Relaxed structures from a DFT study of S on Se's site in free-standing monolayer 2H-MoSe2

They can include metastable forms and reference structures, such as a clean host or a free molecule. Learned potentials proposed many of the starting structures, and made any amorphous part.

A slab (Mo81SSe161), relaxed in r2SCAN+rVV10:
243
Lattice="29.733 0 0 -14.8665 25.7495 0 0 0 19" pbc="T T F"
Se 0 1.907 7.803
Se 3.307 1.907 7.859
Se 6.608 1.908 7.878
Se 9.911 1.907 7.882
Se 13.215 1.907 7.882
Se 16.518 1.907 7.882
Se 19.822 1.908 7.883
Se 23.125 1.908 7.878
Se 26.426 1.907 7.859
Se -1.653 4.772 7.859
Se 1.652 4.772 7.86
Se 4.957 4.77 7.875
Se 8.26 4.769 7.883
Se 11.563 4.768 7.882
Se 14.867 4.768 7.882
Se 18.17 4.768 7.882
Se 21.473 4.769 7.883
Se 24.776 4.77 7.875
Se -3.304 7.63 7.878
Se 0 7.636 7.872
Se 3.305 7.631 7.878
Se 6.608 7.63 7.883
Se 9.911 7.63 7.882
Se 13.215 7.63 7.882
Se 16.518 7.63 7.882
Se 19.822 7.63 7.882
Se 23.125 7.63 7.883
Se -4.955 10.491 7.882
Se -1.652 10.492 7.882
Se 1.653 10.492 7.882
Se 4.956 10.491 7.882
Se 8.259 10.491 7.882
Se 11.563 10.491 7.882
Se 14.867 10.491 7.882
Se 18.17 10.491 7.882
Se 21.474 10.491 7.882
Se -6.607 13.352 7.882
Se -3.304 13.352 7.882
Se 0 13.352 7.882
Se 3.304 13.352 7.882
Se 6.607 13.352 7.882
Se 9.911 13.352 7.882
Se 13.215 13.352 7.882
Se 16.518 13.352 7.882
Se 19.822 13.352 7.882
Se -8.259 16.213 7.882
Se -4.955 16.213 7.882
Se -1.652 16.213 7.882
Se 1.652 16.213 7.882
Se 4.955 16.213 7.882
Se 8.259 16.213 7.882
Se 11.563 16.213 7.882
Se 14.866 16.213 7.883
Se 18.17 16.213 7.882
Se -9.911 19.073 7.883
Se -6.607 19.074 7.882
Se -3.304 19.074 7.882
Se 0 19.074 7.882
Se 3.304 19.074 7.882
Se 6.607 19.074 7.882
Se 9.911 19.074 7.883
Se 13.215 19.073 7.883
Se 16.518 19.073 7.883
Se -11.562 21.933 7.878
Se -8.258 21.934 7.881
Se -4.956 21.935 7.882
Se -1.652 21.935 7.882
Se 1.652 21.935 7.882
Se 4.955 21.935 7.882
Se 8.259 21.934 7.882
Se 11.563 21.933 7.878
Se 14.867 21.932 7.875
Se -13.212 24.793 7.859
Se -9.906 24.793 7.871
Se -6.606 24.796 7.882
Se -3.304 24.796 7.882
Se 0 24.796 7.882
Se 3.304 24.796 7.882
Se 6.606 24.796 7.882
Se 9.906 24.792 7.872
Se 13.212 24.793 7.86
Mo 0 0.028 9.499
Mo 3.301 0.003 9.518
Mo 6.605 0 9.534
Mo 9.911 0 9.539
Mo 13.215 0 9.539
Mo 16.518 0 9.539
Mo 19.822 0 9.539
Mo 23.128 0 9.535
Mo 26.432 0.002 9.518
Mo -1.628 2.847 9.499
Mo 1.627 2.848 9.499
Mo 4.948 2.861 9.528
Mo 8.258 2.861 9.539
Mo 11.563 2.861 9.539
Mo 14.867 2.861 9.539
Mo 18.17 2.861 9.539
Mo 21.476 2.861 9.539
Mo 24.785 2.861 9.529
Mo -3.3 5.717 9.528
Mo 0 5.719 9.518
Mo 3.3 5.716 9.529
Mo 6.605 5.721 9.538
Mo 9.911 5.722 9.539
Mo 13.215 5.722 9.539
Mo 16.518 5.722 9.539
Mo 19.822 5.722 9.54
Mo 23.128 5.721 9.538
Mo -4.954 8.582 9.539
Mo -1.651 8.581 9.535
Mo 1.651 8.581 9.535
Mo 4.955 8.582 9.539
Mo 8.259 8.583 9.539
Mo 11.563 8.583 9.539
Mo 14.867 8.583 9.539
Mo 18.17 8.583 9.539
Mo 21.474 8.583 9.539
Mo -6.607 11.444 9.539
Mo -3.304 11.444 9.539
Mo 0 11.444 9.539
Mo 3.304 11.444 9.539
Mo 6.607 11.444 9.539
Mo 9.911 11.444 9.539
Mo 13.215 11.444 9.539
Mo 16.518 11.444 9.539
Mo 19.822 11.444 9.539
Mo -8.259 14.305 9.539
Mo -4.955 14.305 9.539
Mo -1.652 14.305 9.539
Mo 1.652 14.305 9.539
Mo 4.956 14.305 9.539
Mo 8.259 14.305 9.539
Mo 11.563 14.305 9.539
Mo 14.867 14.305 9.539
Mo 18.17 14.305 9.539
Mo -9.911 17.166 9.539
Mo -6.607 17.166 9.539
Mo -3.304 17.166 9.539
Mo 0 17.166 9.539
Mo 3.304 17.166 9.539
Mo 6.607 17.166 9.539
Mo 9.911 17.166 9.539
Mo 13.215 17.166 9.54
Mo 16.518 17.166 9.54
Mo -11.563 20.029 9.539
Mo -8.259 20.027 9.539
Mo -4.955 20.027 9.539
Mo -1.652 20.027 9.539
Mo 1.652 20.027 9.539
Mo 4.955 20.027 9.539
Mo 8.259 20.027 9.54
Mo 11.564 20.028 9.54
Mo 14.866 20.03 9.539
Mo -13.218 22.895 9.528
Mo -9.912 22.89 9.534
Mo -6.608 22.889 9.539
Mo -3.304 22.888 9.539
Mo 0 22.888 9.539
Mo 3.304 22.888 9.539
Mo 6.608 22.889 9.539
Mo 9.913 22.89 9.535
Mo 13.218 22.895 9.529
S -0.001 1.907 10.993
Se 3.277 1.909 11.172
Se 6.597 1.908 11.191
Se 9.911 1.907 11.196
Se 13.215 1.907 11.196
Se 16.518 1.907 11.196
Se 19.822 1.908 11.196
Se 23.136 1.908 11.191
Se 26.456 1.909 11.172
Se -1.64 4.745 11.173
Se 1.639 4.745 11.173
Se 4.947 4.764 11.189
Se 8.257 4.768 11.197
Se 11.563 4.768 11.196
Se 14.867 4.768 11.196
Se 18.17 4.768 11.196
Se 21.476 4.768 11.197
Se 24.786 4.764 11.19
Se -3.299 7.621 11.191
Se 0 7.619 11.187
Se 3.299 7.621 11.191
Se 6.606 7.628 11.197
Se 9.911 7.63 11.196
Se 13.215 7.63 11.196
Se 16.518 7.63 11.196
Se 19.822 7.63 11.196
Se 23.127 7.628 11.197
Se -4.955 10.491 11.196
Se -1.652 10.488 11.195
Se 1.652 10.488 11.196
Se 4.956 10.491 11.196
Se 8.259 10.491 11.196
Se 11.563 10.491 11.196
Se 14.867 10.491 11.196
Se 18.17 10.491 11.196
Se 21.474 10.491 11.196
Se -6.607 13.352 11.196
Se -3.304 13.352 11.196
Se 0 13.352 11.196
Se 3.304 13.352 11.196
Se 6.607 13.352 11.196
Se 9.911 13.352 11.196
Se 13.215 13.352 11.196
Se 16.518 13.352 11.196
Se 19.822 13.352 11.196
Se -8.259 16.213 11.196
Se -4.955 16.213 11.196
Se -1.652 16.213 11.196
Se 1.652 16.213 11.196
Se 4.955 16.213 11.196
Se 8.259 16.213 11.196
Se 11.563 16.213 11.196
Se 14.866 16.213 11.197
Se 18.17 16.213 11.196
Se -9.911 19.074 11.196
Se -6.607 19.074 11.196
Se -3.304 19.074 11.196
Se 0 19.074 11.196
Se 3.304 19.074 11.196
Se 6.607 19.074 11.196
Se 9.911 19.074 11.197
Se 13.215 19.076 11.197
Se 16.518 19.076 11.197
Se -11.568 21.943 11.191
Se -8.261 21.936 11.195
Se -4.956 21.935 11.196
Se -1.652 21.935 11.196
Se 1.652 21.935 11.196
Se 4.955 21.935 11.196
Se 8.261 21.936 11.196
Se 11.569 21.943 11.191
Se 14.867 21.944 11.19
Se -13.229 24.819 11.171
Se -9.921 24.802 11.186
Se -6.61 24.797 11.195
Se -3.304 24.796 11.196
Se 0 24.796 11.196
Se 3.304 24.796 11.196
Se 6.609 24.797 11.195
Se 9.921 24.801 11.187
Se 13.23 24.818 11.172
